Relaxed structures from a DFT study of a free-standing 0.45 nm diameter [110] nanowire of Nb (Im-3m); 4 atoms per repeat

They can include metastable forms, forms that only their symmetry keeps from distorting, and reference structures, such as a clean host or a free molecule. Many lattices were held, and may come from another functional.

A wire (4 Nb atoms), relaxed in PBEsol:
4
Lattice="4.695 0 0 0 13.9 0 0 -6.95 12.0378" pbc="T F F"
Nb 2.347 2.636 5.18
Nb 0 4.314 5.18
Nb 0 2.636 6.858
Nb 2.347 4.314 6.858

A wire (4 Nb atoms), relaxed in r2SCAN:
4
Lattice="4.695 0 0 0 13.9 0 0 -6.95 12.0378" pbc="T F F"
Nb 2.347 2.627 5.171
Nb 0 4.323 5.171
Nb 0 2.627 6.867
Nb 2.347 4.323 6.867
